Relaxed crystal structures

Hf4GaC3 (P63/mmc), relaxed in r2SCAN:
{"group": "P6_3/mmc", "cell": {"a": 3.295, "c": 24.458}, "sites": [["Hf", "4e", 0, 0, 0.1591], ["Hf", "4f", "1/3", "2/3", 0.0529], ["Ga", "2c", "1/3", "2/3", 0.25], ["C", "2a", 0, 0, 0], ["C", "4f", "1/3", "2/3", 0.6117]]}

Cr4ZnGaC2 (P-6m2), relaxed in r2SCAN:
{"group": "P-6m2", "cell": {"a": 2.955, "c": 12.641}, "sites": [["Cr", "2g", 0, 0, 0.3347], ["Cr", "2h", "1/3", "2/3", 0.1701], ["Zn", "1a", 0, 0, 0], ["Ga", "1d", "1/3", "2/3", 0.5], ["C", "2i", "2/3", "1/3", 0.2526]]}

Cr4ZnGaC2 (P-6m2), no spin, relaxed in r2SCAN:
{"group": "P-6m2", "cell": {"a": 2.832, "c": 12.527}, "sites": [["Cr", "2g", 0, 0, 0.3365], ["Cr", "2h", "1/3", "2/3", 0.1685], ["Zn", "1a", 0, 0, 0], ["Ga", "1d", "1/3", "2/3", 0.5], ["C", "2i", "2/3", "1/3", 0.2511]]}

Cr4ZnGaC2 (P-6m2), relaxed in PBEsol:
{"group": "P-6m2", "cell": {"a": 2.816, "c": 12.49}, "sites": [["Cr", "2g", 0, 0, 0.3365], ["Cr", "2h", "1/3", "2/3", 0.1682], ["Zn", "1a", 0, 0, 0], ["Ga", "1d", "1/3", "2/3", 0.5], ["C", "2i", "2/3", "1/3", 0.2511]]}

Rh4Pd2In2C (P4/mmm), relaxed in r2SCAN:
{"group": "P4/mmm", "cell": {"a": 4.081, "c": 7.871}, "sites": [["Rh", "2e", 0, 0.5, 0.5], ["Rh", "2g", 0, 0, 0.2479], ["Pd", "2f", 0, 0.5, 0], ["In", "2h", 0.5, 0.5, 0.2421], ["C", "1b", 0, 0, 0.5]]}

Rh4Pd2In2C (I4/mmm), relaxed in r2SCAN:
{"group": "I4/mmm", "cell": {"a": 5.68, "c": 8.071}, "sites": [["C", "2a", 0, 0, 0], ["Rh", "8h", 0.2499, 0.2499, 0], ["Pd", "4e", 0, 0, 0.2601], ["In", "4d", 0, 0.5, 0.25]]}
